Relaxed structures: P-6m2 NbN(10-10) on P212121 BaSiO3(001)

6 cells of NbN(10-10) on 2 of BaSiO3(001), with [0001] along [010]; the film is strained by +3.3% and −2.9% in the plane and −0.3% along its normal. The learned potential PET-MAD placed the film on the substrate, for up to three pairs of terminations. DFT then relaxed up to 6 Å on each side of the interface, with the rest of the substrate held and the rest of the film rigid, and the same atoms of each slab alone.

The interface (12 Ba, 30 N, 30 Nb, 36 O and 12 Si atoms), relaxed in r2SCAN+rVV10:
120
Lattice="0 5.5765 0 -9.1388 0 0 0 0 43.2" pbc="T T F"
O -5.666 2.272 6.686
O -1.097 2.272 6.686
Ba -7.881 3.793 6.976
Ba -3.311 3.793 6.976
O -5.672 5.154 7.473
O -1.102 5.154 7.473
Si -5.368 1.128 7.742
Si -0.798 1.128 7.742
O -8.299 1.173 8.123
O -3.729 1.173 8.123
O -6.013 1.515 9.252
O -1.443 1.515 9.252
Si -7.636 1.656 9.571
Si -3.067 1.656 9.571
O -7.934 3.227 9.76
O -3.364 3.227 9.76
Ba -5.594 4.535 10.426
Ba -1.025 4.535 10.426
O -7.98 0.664 10.775
O -3.41 0.664 10.775
O -5.727 3.43 12.81
O -1.158 3.43 12.81
Ba -8.085 1.756 13.133
Ba -3.515 1.756 13.133
O -5.74 0.448 13.72
O -1.171 0.448 13.72
Si -6.04 4.471 13.984
Si -1.471 4.471 13.984
O -7.663 4.358 14.352
O -3.093 4.358 14.352
O -5.378 4.007 15.442
O -0.809 4.007 15.442
Si -8.325 3.893 15.81
Si -3.756 3.893 15.81
O -8.025 2.341 16.074
O -3.456 2.341 16.074
Ba -5.8 1.032 16.661
Ba -1.231 1.032 16.661
O -8.012 4.935 16.984
O -3.443 4.935 16.984
O -5.562 2.088 19.032
O -1.212 2.063 19.056
Ba -3.316 3.798 19.342
Ba -7.886 3.786 19.351
O -5.673 5.08 19.959
O -1.062 5.054 20
Si -5.324 1.045 20.22
Si -0.797 1.042 20.215
O -8.299 1.228 20.444
O -3.713 1.075 20.662
O -6.001 1.552 21.643
O -1.434 1.474 21.716
Si -7.646 1.58 21.954
Si -3.042 1.721 22.024
O -7.959 3.129 22.207
O -3.338 3.279 22.151
Ba -5.729 4.391 22.853
Ba -0.908 4.429 22.915
O -7.953 0.405 22.956
O -3.44 0.804 23.322
Nb -3.486 0.935 25.299
N -5.006 2.313 25.625
N -1.99 2.311 25.638
N -5.024 5.074 25.613
N -1.97 5.075 25.636
N -8.075 2.285 25.736
N -8.081 5.061 25.74
Nb -6.568 0.896 26.329
Nb -0.434 0.896 26.346
Nb -6.563 3.679 26.365
Nb -3.503 3.701 26.425
Nb -0.442 3.679 26.383
N -6.528 2.273 28.07
N -0.475 2.273 28.081
N -6.529 5.093 28.071
N -0.473 5.092 28.083
N -3.503 2.361 28.156
N -3.504 5.011 28.162
Nb -8.069 0.895 28.901
Nb -4.991 0.896 28.89
Nb -2.016 0.895 28.894
Nb -8.07 3.683 28.91
Nb -5.006 3.684 28.939
Nb -2.001 3.684 28.942
N -8.07 2.289 30.615
N -5.024 2.289 30.615
N -1.978 2.289 30.615
N -8.07 5.078 30.615
N -5.024 5.078 30.615
N -1.978 5.078 30.615
Nb -6.55 0.896 31.453
Nb -3.504 0.896 31.453
Nb -0.458 0.896 31.453
Nb -6.55 3.684 31.453
Nb -3.504 3.684 31.453
Nb -0.458 3.684 31.453
N -6.551 2.29 33.162
N -3.505 2.29 33.162
N -0.459 2.29 33.162
N -6.551 5.078 33.162
N -3.505 5.078 33.162
N -0.459 5.078 33.162
Nb -8.074 0.896 34.009
Nb -5.028 0.896 34.009
Nb -1.982 0.896 34.009
Nb -8.074 3.684 34.009
Nb -5.028 3.684 34.009
Nb -1.982 3.684 34.009
N -8.074 2.289 35.711
N -5.028 2.289 35.711
N -1.981 2.289 35.711
N -8.074 5.077 35.711
N -5.028 5.077 35.711
N -1.981 5.077 35.711
Nb -6.551 0.899 36.517
Nb -3.505 0.899 36.517
Nb -0.459 0.899 36.517
Nb -6.551 3.687 36.517
Nb -3.505 3.687 36.517
Nb -0.459 3.687 36.517

The strained slab of P-6m2 NbN(10-10) alone (30 N and 30 Nb atoms), relaxed in r2SCAN+rVV10:
60
Lattice="0 5.5765 0 -9.1388 0 0 0 0 24" pbc="T T F"
N -8.085 2.307 6.635
N -5.038 2.307 6.635
N -1.992 2.307 6.635
N -8.085 5.096 6.635
N -5.038 5.096 6.635
N -1.992 5.096 6.635
Nb -6.562 0.913 7.218
Nb -3.516 0.913 7.218
Nb -0.469 0.913 7.218
Nb -6.562 3.701 7.218
Nb -3.516 3.701 7.218
Nb -0.469 3.701 7.218
N -6.561 2.307 8.979
N -3.515 2.307 8.979
N -0.469 2.307 8.979
N -6.561 5.096 8.979
N -3.515 5.096 8.979
N -0.469 5.096 8.979
Nb -8.084 0.913 9.804
Nb -5.038 0.913 9.804
Nb -1.992 0.913 9.804
Nb -8.084 3.701 9.804
Nb -5.038 3.701 9.804
Nb -1.992 3.701 9.804
N -8.083 2.307 11.513
N -5.037 2.307 11.513
N -1.991 2.307 11.513
N -8.083 5.095 11.513
N -5.037 5.095 11.513
N -1.991 5.095 11.513
Nb -6.564 0.913 12.351
Nb -3.517 0.913 12.351
Nb -0.471 0.913 12.351
Nb -6.564 3.701 12.351
Nb -3.517 3.701 12.351
Nb -0.471 3.701 12.351
N -6.564 2.308 14.061
N -3.518 2.308 14.061
N -0.472 2.308 14.061
N -6.564 5.096 14.061
N -3.518 5.096 14.061
N -0.472 5.096 14.061
Nb -8.087 0.914 14.907
Nb -5.041 0.914 14.907
Nb -1.995 0.914 14.907
Nb -8.087 3.702 14.907
Nb -5.041 3.702 14.907
Nb -1.995 3.702 14.907
N -8.087 2.307 16.609
N -5.041 2.307 16.609
N -1.994 2.307 16.609
N -8.087 5.095 16.609
N -5.041 5.095 16.609
N -1.994 5.095 16.609
Nb -6.564 0.916 17.416
Nb -3.518 0.916 17.416
Nb -0.472 0.916 17.416
Nb -6.564 3.705 17.416
Nb -3.518 3.705 17.416
Nb -0.472 3.705 17.416
